Relaxed structures: amorphous Ge26Si18Se37Te19

A learned potential made each cell by melting and quenching, and DFT then relaxed it at 0 K.

A cell of the glass, with its volume free (26 Ge, 37 Se, 18 Si and 19 Te atoms), relaxed in r2SCAN+rVV10:
100
Lattice="14.4548 0 0 0 14.4548 0 0 0 14.4548" pbc="T T T"
Ge 11.518 8.106 0.063
Ge 6.281 8.542 0.189
Se 10.71 11.85 0.187
Si 2.38 13.32 0.272
Si 10.63 14.156 0.294
Si 0.488 7.427 0.362
Se 9.53 6.629 0.478
Se 7.947 3.187 0.577
Se 3.211 11.258 0.882
Se 12.636 0.451 1.148
Te 6.711 12.28 1.067
Si 1.327 10.044 1.218
Te 5.97 6.285 1.435
Se 13.065 6.875 1.571
Si 9.253 4.702 1.707
Se 2.195 7.963 1.777
Se 1.651 0.102 1.99
Se 9.194 0.418 1.97
Ge 7.303 9.918 2.03
Se 11.32 3.772 2.095
Si 11.114 1.494 2.51
Ge 9.896 9.687 2.514
Te 14.113 11.032 2.792
Ge 3.895 0.496 3.016
Se 3.566 2.91 3.452
Ge 12.751 8.762 3.498
Te 5.231 9.452 3.632
Ge 8.414 5.399 3.908
Se 14.334 3.166 3.951
Te 9.931 11.695 4.263
Te 9.557 7.751 4.391
Se 11.233 0.97 4.718
Ge 1.827 9.268 4.761
Si 1.941 2.955 4.992
Ge 5.901 11.923 4.997
Te 7.141 1.519 5.097
Te 6.029 5.297 5.056
Te 14.439 7.369 5.143
Si 13.195 1.858 5.446
Se 3.333 14.077 5.406
Te 10.067 4.387 5.586
Ge 5.987 7.849 5.732
Ge 8.026 10.795 5.822
Se 14.273 14.386 5.969
Si 1.775 1.026 6.345
Ge 12.885 10.103 6.254
Ge 3.601 8.508 6.534
Ge 5.678 14.254 6.542
Te 2.506 4.846 6.618
Se 0.911 10.824 6.605
Ge 8.3 8.431 6.675
Te 4.383 11.064 7.116
Se 13.104 3.326 7.221
Ge 7.825 2.7 7.363
Ge 8.296 5.208 7.453
Se 12.196 12.044 7.899
Te 8.155 12.139 8.155
Te 9.749 1.096 8.259
Ge 5.783 1.737 8.266
Ge 3.858 3.288 8.29
Se 13.126 8.554 8.339
Si 0.858 9.474 8.485
Ge 2.11 1.619 8.685
Si 11.421 2.848 8.749
Se 2.635 8.124 8.801
Si 6.19 10.776 8.88
Te 10.613 5.19 9.208
Se 6.488 8.553 9.427
Si 12.758 10.584 9.529
Se 2.461 13.989 9.844
Se 4.176 4.999 9.94
Ge 10.439 12.762 10.006
Se 0.231 5.009 10.054
Ge 0.501 2.616 10.242
Se 0.464 10.756 10.314
Se 5.77 1.644 10.713
Ge 12.625 2.039 10.663
Se 5.342 11.585 10.856
Se 11.202 10.617 11.128
Si 5.396 3.778 11.398
Si 5.956 9.481 11.445
Se 12.19 14.329 11.531
Se 7.163 5.218 11.916
Te 8.254 13.59 11.854
Ge 10.37 5.468 11.978
Si 2.243 0.122 12.052
Si 13.833 5.392 12.134
Se 12.405 7.175 12.07
Se 1.712 2.325 12.275
Ge 10.123 0.864 12.667
Te 12.216 3.506 12.83
Te 8.191 9.208 12.775
Te 4.307 8.376 12.906
Se 0.749 13.182 13.126
Se 4.055 14.226 13.414
Se 4.589 3.546 13.532
Se 1.157 5.647 13.569
Se 0.218 9.405 13.732
Ge 8.501 11.78 13.717
Si 6.499 4.662 14.044

A cell of the glass, with its volume free (26 Ge, 37 Se, 18 Si and 19 Te atoms), relaxed in r2SCAN+rVV10:
100
Lattice="14.6048 0 0 0 14.6048 0 0 0 14.6048" pbc="T T T"
Ge 11.238 1.27 0.111
Ge 11.073 13.339 0.139
Ge 9.175 2.361 0.845
Si 5.065 5.562 0.766
Ge 13.339 9.763 0.906
Se 3.216 4.238 1.033
Ge 9.686 6.85 1.126
Ge 6.067 9.316 1.223
Ge 8.403 4.684 1.26
Te 13.376 2.057 1.443
Te 13.366 12.528 1.356
Te 9.119 12.123 1.553
Te 0.473 6.252 2.014
Te 2.317 14.083 1.951
Ge 4.605 12.706 2.087
Si 7.742 14.302 2.053
Ge 12.686 7.477 2.353
Se 1.834 10.185 2.362
Ge 4.236 10.31 2.626
Si 5.872 5.902 2.932
Se 7.112 7.788 2.877
Te 9.489 1.175 3.138
Se 7.223 4.135 3.309
Te 11.176 5.219 3.476
Ge 1.376 8.121 3.515
Te 4.757 1.46 3.817
Ge 6.108 13.731 3.8
Ge 1.029 13.318 4.422
Se 4.238 5.638 4.512
Te 13.661 8.96 4.553
Se 9.294 9.815 4.75
Se 0.941 1.161 5.003
Se 4.613 9.795 4.966
Ge 3.374 7.801 5.062
Se 12.236 12.348 5.223
Si 3.079 0.674 5.53
Ge 10.951 6.303 5.795
Se 3.163 13.031 5.762
Se 0.436 5.35 5.893
Se 11.019 1.357 6.035
Ge 13.29 6.954 6.217
Si 10.54 11.116 6.165
Si 9.747 8.307 6.419
Si 11.358 13.824 6.719
Se 8.6 3.76 6.838
Se 6.933 0.597 6.958
Se 9.41 12.742 7.253
Se 3.328 1.905 7.514
Ge 3.073 7.526 7.526
Si 10.393 4.907 7.67
Se 7.931 7.752 7.685
Se 11.261 9.547 7.653
Si 1.049 6.25 7.91
Se 3.218 9.814 8.184
Si 11.431 1.571 8.272
Si 7.981 2.125 8.317
Si 5.252 1.096 8.394
Se 13.932 7.642 8.418
Se 12.68 14.287 8.548
Se 4.747 6.266 8.739
Te 12.382 3.832 8.8
Ge 9.352 6.455 9.164
Ge 2.468 12.94 9.288
Se 1.435 4.598 9.437
Se 9.592 1.23 9.619
Se 6.249 2.703 9.696
Se 4.73 14.067 9.993
Si 3.145 5.838 10.305
Si 3.492 9.521 10.446
Te 0.892 0.324 10.51
Se 10.68 7.784 10.612
Ge 3.334 1.573 10.668
Se 8.276 5.235 10.894
Se 5.618 9.689 11.146
Se 2.186 7.734 11.156
Se 2.171 11.25 11.249
Te 13.179 12.134 11.544
Te 8.823 12.326 11.708
Ge 13.322 9.444 11.856
Se 4.202 4.621 11.956
Ge 6.014 7.366 12.155
Te 12.155 1.711 12.264
Si 9.566 6.619 12.256
Si 11.007 11.983 12.752
Se 0.578 4.02 12.928
Ge 1.07 0.235 13.146
Te 3.535 1.21 13.43
Se 8.147 7.991 13.414
Si 2.755 3.669 13.484
Si 14.188 2.067 13.666
Se 10.966 5.683 13.755
Se 0.361 9.163 13.769
Te 11.232 9.622 13.771
Ge 2.387 10.69 13.9
Ge 7.522 11.064 13.94
Se 6.676 4.573 14.123
Te 5.232 12.612 14.108
Te 7.354 0.808 14.4
Te 4.342 7.795 14.399
Ge 1.059 12.791 14.572

A cell of the glass, with its volume free (26 Ge, 37 Se, 18 Si and 19 Te atoms), relaxed in r2SCAN+rVV10:
100
Lattice="14.3501 0 0 0 14.3501 0 0 0 14.3501" pbc="T T T"
Se 7.199 2.779 0.13
Se 13.063 7.982 0.137
Te 9.889 5.711 0.358
Te 2.352 7.144 0.537
Se 9.479 11.54 0.886
Ge 11.615 0.115 1.038
Te 6.247 6.64 1.105
Se 3.273 13.382 1.393
Se 0.431 10.63 1.48
Ge 14.308 6.205 1.612
Ge 3.977 3.888 1.79
Te 11.261 2.636 2.038
Te 1.293 3.244 2.15
Si 9.851 13.362 2.262
Si 2.32 11.537 2.351
Ge 8.298 5.765 2.463
Se 7.977 0.302 2.63
Te 13.629 13.896 2.614
Si 9.627 10.561 2.944
Se 3.896 10.027 3.089
Se 11.018 8.765 3.189
Se 4.945 2.275 3.296
Ge 2.758 1.167 3.49
Se 7.58 9.701 3.494
Ge 9.262 1.966 3.739
Ge 3.383 5.567 3.664
Ge 8.947 7.796 3.82
Ge 12.795 1.587 4.031
Te 1.194 7.145 3.98
Se 10.355 12.282 4.218
Ge 7.902 4.024 4.252
Te 11.807 5.305 4.435
Se 1.704 12.44 4.407
Se 5.322 6.788 4.626
Ge 0.244 3.333 4.691
Si 3.637 11.358 4.917
Se 5.463 12.741 4.973
Se 13.78 10.038 5.495
Te 10.756 1.132 5.696
Ge 3.612 4.139 5.7
Ge 6.028 4.766 5.82
Ge 9.654 4.906 5.826
Ge 14.239 5.648 5.977
Te 2.162 1.969 6.139
Te 8.805 7.403 6.518
Ge 13.027 7.875 6.589
Se 3.181 9.923 6.756
Se 10.785 10.748 7.235
Si 5.993 12.709 7.208
Si 0.642 10.065 7.34
Te 2.766 5.97 7.416
Se 6.71 10.565 7.384
Se 7.41 0.08 7.594
Si 10.907 8.476 7.679
Te 9.388 3.73 8.198
Ge 6.87 5.015 8.23
Te 13.272 3.533 8.338
Se 4.141 13.389 8.378
Ge 11.555 5.603 8.592
Se 0.055 8.37 8.645
Si 3.085 11.423 8.573
Se 0.875 11.976 8.585
Te 5.158 3.074 9.084
Si 10.065 11.344 9.312
Si 3.137 4.57 9.454
Ge 7.797 10.586 9.523
Se 10.314 13.578 9.66
Ge 7.961 13.969 9.95
Ge 0.948 3.471 10.021
Ge 6.264 6.727 10.029
Si 10.361 8.31 10.011
Se 1.028 1.064 10.082
Se 3.878 9.912 10.076
Si 8.047 8.377 10.445
Se 11.248 10.232 10.921
Se 6.803 12.179 10.932
Te 11.388 6.335 11.115
Te 3.296 6.409 11.162
Se 7.914 1.472 11.421
Se 7.246 5.21 11.742
Si 13.964 0.686 11.862
Te 11.775 2.025 11.856
Si 2.94 10.724 12.019
Se 13.249 12.92 12.044
Se 2.917 13.01 12.045
Te 0.034 4.873 12.095
Se 0.928 9.649 12.069
Se 4.208 1.916 12.666
Se 7.983 8.776 12.731
Ge 11.073 13.877 12.842
Si 6.294 1.235 13.101
Ge 2.491 4.948 13.234
Si 7.863 6.612 13.457
Ge 5.206 4.075 13.672
Se 0.661 1.312 13.757
Se 4.367 10.309 13.762
Si 4.278 12.615 13.843
Ge 13.325 3.058 13.933
Se 6.399 13.453 13.986
Si 0.681 8.976 14.233

A cell of the glass, with its volume free (26 Ge, 37 Se, 18 Si and 19 Te atoms), relaxed in r2SCAN+rVV10:
100
Lattice="14.3427 0 0 0 14.3427 0 0 0 14.3427" pbc="T T T"
Ge 12.248 0.172 0.174
Si 11.607 8.286 0.744
Se 2.3 11.02 0.839
Se 10.455 13.173 1.032
Ge 6.306 13.181 1.091
Se 0.705 6.915 1.235
Se 11.517 6.073 1.41
Se 8.345 1.816 1.524
Si 0.793 12.564 1.581
Se 2.076 0.094 1.776
Ge 3.808 12.685 1.818
Te 13.262 1.844 1.887
Se 2.953 4.124 1.918
Si 2.535 6.317 2.503
Se 11.954 9.71 2.521
Si 9.642 0.262 2.58
Si 13.353 6.417 2.709
Te 4.373 8.006 2.681
Se 7.3 11.519 2.687
Te 6.64 4.779 2.905
Se 5.159 1.362 3.164
Si 11.343 1.688 3.505
Si 8.324 3.04 3.451
Se 13.963 12.182 3.452
Se 10.472 3.826 3.747
Te 8.571 8.146 3.841
Si 8.41 13.055 3.905
Si 12.901 8.269 4.017
Te 3.55 12.015 4.485
Te 14.08 4.747 4.557
Te 0.966 8.987 4.64
Ge 4.517 3.274 4.691
Si 1.689 6.463 4.666
Ge 1.195 13.522 4.844
Se 10.176 12.109 5.041
Ge 4.715 14.31 5.011
Ge 7.589 5.994 5.087
Ge 5.347 7.243 5.092
Se 12.208 1.156 5.544
Ge 8.067 1.97 5.623
Ge 7.07 14.05 5.635
Se 11.751 7.847 5.895
Si 7.974 9.055 6.082
Se 5.721 9.405 6.108
Te 3.093 1.358 6.506
Te 3.299 6.023 6.474
Ge 10.329 2.098 6.734
Si 8.967 11.095 6.68
Te 6.43 3.491 6.952
Ge 13.161 6.047 6.954
Te 14.285 12.19 7.046
Ge 0.427 9.524 7.406
Se 8.608 7.488 7.735
Te 7.15 12.517 7.689
Te 10.945 4.549 7.757
Se 2.898 10.152 7.933
Ge 5.379 1.224 8.186
Se 10.553 10.663 8.262
Te 10.342 0.369 8.66
Te 0.733 3.363 8.876
Ge 2.018 12.38 8.949
Se 5.084 7.299 9.081
Ge 12.448 2.804 9.346
Si 9.339 9.011 9.266
Ge 7.887 1.066 9.521
Si 3.313 8.651 9.67
Se 4.335 2.503 10.017
Se 1.388 7.545 10.04
Ge 12.771 11.799 10.13
Se 7.587 10.069 10.303
Se 4.748 12.889 10.264
Se 10.821 7.886 10.599
Te 13.522 0.056 10.804
Ge 2.692 5.602 10.758
Si 6.1 8.396 10.831
Te 8.502 3.325 11.053
Ge 5.881 4.303 11.067
Ge 3.375 0.462 11.233
Te 0.957 11.127 11.164
Se 8.162 13.672 11.34
Ge 0.675 4.17 11.376
Se 4.245 9.52 11.593
Te 12.345 3.739 12.033
Se 11.046 11.527 11.96
Se 7.201 6.909 12.112
Si 5.969 13.192 12.152
Ge 11.584 1.14 12.306
Si 11.102 9.332 12.383
Ge 1.154 13.466 12.572
Ge 8.963 1.241 12.808
Se 1.871 2.726 13.043
Se 4.913 0.547 13.202
Se 3.156 6.444 13.217
Se 13.057 8.585 13.331
Se 5.551 3.83 13.625
Se 6.364 11.491 13.588
Si 3.282 4.261 13.96
Ge 5.675 6.422 14.063
Se 9.65 8.927 14.134
Se 13.621 12.527 14.168

A cell of the glass, with its volume free (26 Ge, 37 Se, 18 Si and 19 Te atoms), relaxed in r2SCAN+rVV10:
100
Lattice="14.4544 0 0 0 14.4544 0 0 0 14.4544" pbc="T T T"
Si 11.074 10.298 0.014
Si 12.342 8.311 0.255
Ge 9.942 0.04 0.579
Te 12.436 0.647 0.667
Ge 5.141 2.386 0.88
Si 3.497 0.484 1.253
Ge 5.492 4.947 1.282
Te 8.191 1.756 1.468
Te 6.974 11.992 1.489
Te 1.284 1.717 1.56
Si 11.619 5.86 1.643
Se 0.313 11.655 1.594
Si 2.588 11.291 1.712
Se 13.291 4.341 1.992
Te 3.293 8.878 2.004
Ge 9.411 12.652 2.105
Se 11.001 10.908 2.209
Se 12.508 7.78 2.5
Ge 12.111 2.355 2.565
Se 9.633 5.386 2.62
Ge 9.816 3.031 2.946
Ge 3.4 13.247 2.987
Ge 6.734 9.172 3.307
Te 2.056 5.694 3.614
Ge 5.73 12.659 3.68
Ge 1.916 1.892 4.104
Se 9.749 13.602 4.26
Te 3.807 3.662 4.48
Te 13.666 13.671 4.46
Ge 3.206 8.043 4.555
Te 9.118 9.289 4.614
Si 12.853 1.585 4.747
Se 5.375 10.642 4.843
Ge 1.854 13.955 4.857
Ge 14.064 5.536 5.003
Te 5.693 7.182 5.065
Ge 7.512 13.725 5.111
Ge 9.363 2.82 5.332
Te 0.33 10.22 5.395
Se 0.162 2.949 5.452
Te 7.103 1.682 5.954
Te 8.845 5.252 6.001
Se 11.308 1.825 6.422
Ge 2.033 8.677 6.78
Ge 2.563 12.588 6.836
Se 11.643 7.707 7.009
Ge 8.304 9.669 6.99
Se 0.547 6.212 7.276
Te 4.365 0.021 7.378
Ge 6.056 8.63 7.429
Te 7.973 12.362 7.426
Si 13.768 10.964 7.597
Se 11.58 11.56 7.604
Ge 4.061 10.194 7.68
Se 3.896 5.649 7.815
Ge 7.719 4.404 8.242
Ge 10.507 9.464 8.201
Ge 5.454 12.312 8.347
Te 0.335 13.189 8.316
Ge 6.175 6.356 8.425
Si 13.401 7.421 8.398
Se 0.192 3.16 9.186
Se 14.356 9.395 9.174
Se 9.371 5.52 9.735
Te 8.401 1.704 9.848
Si 3.687 5.176 10.009
Te 3.388 9.578 10.124
Se 3.944 2.93 10.347
Se 12.817 6.371 10.358
Se 12.115 0.765 10.498
Se 10.652 9.024 10.483
Se 7.198 9.432 10.596
Si 0.042 4.877 10.665
Se 5.591 12.838 10.701
Se 5.492 6.463 10.87
Se 1.903 6.175 11.032
Si 13.989 2.037 11.09
Si 8.654 3.917 11.12
Ge 14.088 13.165 11.069
Si 5.377 10.622 11.195
Ge 9.172 10.909 11.176
Si 10.102 1.269 11.659
Se 1.046 0.555 11.832
Si 6.687 4.795 12.12
Si 4.975 3.305 12.343
Se 1.513 11.37 12.414
Se 13.826 3.76 12.557
Se 10.146 3.242 12.772
Se 9.366 13.889 12.82
Se 6.141 1.596 13.203
Se 12.404 11.734 13.236
Se 4.989 10.324 13.454
Se 9.037 10.057 13.583
Se 14.38 8.542 13.727
Se 3.809 13.917 13.672
Se 11.337 6.435 13.898
Si 3.244 11.729 13.946
Si 14.373 10.807 13.953
Te 3.398 4.226 14.106
Se 7.229 5.672 14.116

A cell of the glass, with its volume free (26 Ge, 37 Se, 18 Si and 19 Te atoms), relaxed in r2SCAN+rVV10:
100
Lattice="14.4062 0 0 0 14.4062 0 0 0 14.4062" pbc="T T T"
Ge 3.234 1.197 0.238
Ge 3.838 13.104 0.346
Ge 0.838 0.594 0.383
Se 13.059 8.68 0.387
Si 7.383 13.499 0.431
Si 8.439 1.833 0.703
Ge 1.948 11.452 0.756
Te 11.988 12.662 0.792
Se 10.626 5.811 0.859
Ge 2.81 9.144 1.274
Se 5.219 6.245 1.369
Se 7.464 3.724 1.501
Te 9.212 9.418 1.511
Se 5.776 12.317 1.527
Se 13.816 2.076 1.583
Ge 0.161 12.906 1.601
Ge 11.693 10.198 1.676
Se 8.745 0.01 2.047
Te 3.459 2.744 2.371
Si 9.279 4.826 2.425
Te 14.373 5.343 2.56
Si 1.018 3.066 2.879
Ge 4.116 7.752 2.901
Se 10.409 3.178 3.471
Se 5.673 9.346 3.627
Si 9.574 8.266 3.733
Te 0.771 9.082 3.723
Se 8.299 6.345 3.87
Ge 13.893 12.474 3.939
Ge 12.722 10.162 4.027
Te 3.077 13.606 4.109
Se 11.702 7.722 4.239
Ge 12.233 4.551 4.339
Se 3.316 6.425 4.657
Te 12.123 14.324 4.734
Ge 0.846 6.567 4.911
Se 1.003 2.372 5.074
Se 8.785 9.948 5.093
Si 13.15 2.439 5.157
Ge 5.442 12.834 5.211
Ge 4.532 10.496 5.428
Si 1.335 12.457 5.499
Ge 2.044 10.137 5.874
Se 7.471 3.543 6.173
Te 12.413 10.769 6.605
Se 8.646 14.287 6.569
Ge 11.301 5.51 6.918
Se 3.777 2.795 7.115
Ge 10.1 9.689 7.064
Si 12.815 0.103 7.207
Se 5.905 9.553 7.159
Se 12.464 2.333 7.344
Si 5.972 2.579 7.638
Te 0.789 13.796 7.603
Se 5.087 13.272 7.72
Se 7.654 6.881 7.783
Si 6.752 0.351 7.898
Ge 10.015 7.387 7.971
Ge 1.282 9.006 8.042
Si 7.93 4.683 8.086
Te 13.6 5.944 8.136
Se 3.229 7.43 8.46
Si 9.435 13.432 8.52
Se 10.042 4.122 8.932
Si 4.531 9.362 8.889
Ge 13.279 8.449 9.049
Te 8.972 11.01 9.045
Se 11.687 13.565 8.959
Te 2.652 11.046 9.13
Ge 3.004 3.651 9.313
Se 0.695 2.727 9.587
Se 6.44 3.775 9.557
Te 7.961 0.288 10.183
Se 10.28 7.668 10.37
Ge 2.445 5.967 10.559
Se 5.851 9.309 10.729
Si 10.161 5.464 10.858
Ge 6.775 11.937 10.939
Te 3.897 1.773 11.061
Te 14.327 7.717 11.413
Si 1.415 2.228 11.657
Se 11.764 10.567 11.651
Te 4.857 5.996 11.845
Ge 3.527 9.968 11.937
Se 11.985 4.727 12.029
Te 4.314 12.648 12.128
Se 8.474 4.974 12.328
Se 0.044 0.605 12.487
Ge 11.199 12.811 12.501
Si 13.513 9.667 12.788
Te 0.936 11.433 12.75
Se 1.654 3.985 13.078
Te 8.556 11.862 13.232
Ge 4.097 3.377 13.353
Si 10.317 4.349 13.535
Se 6.756 1.018 13.754
Se 10.421 2.121 14.024
Si 4.175 7.16 13.965
Se 4.858 9.359 14.155
Se 1.917 7.403 14.277
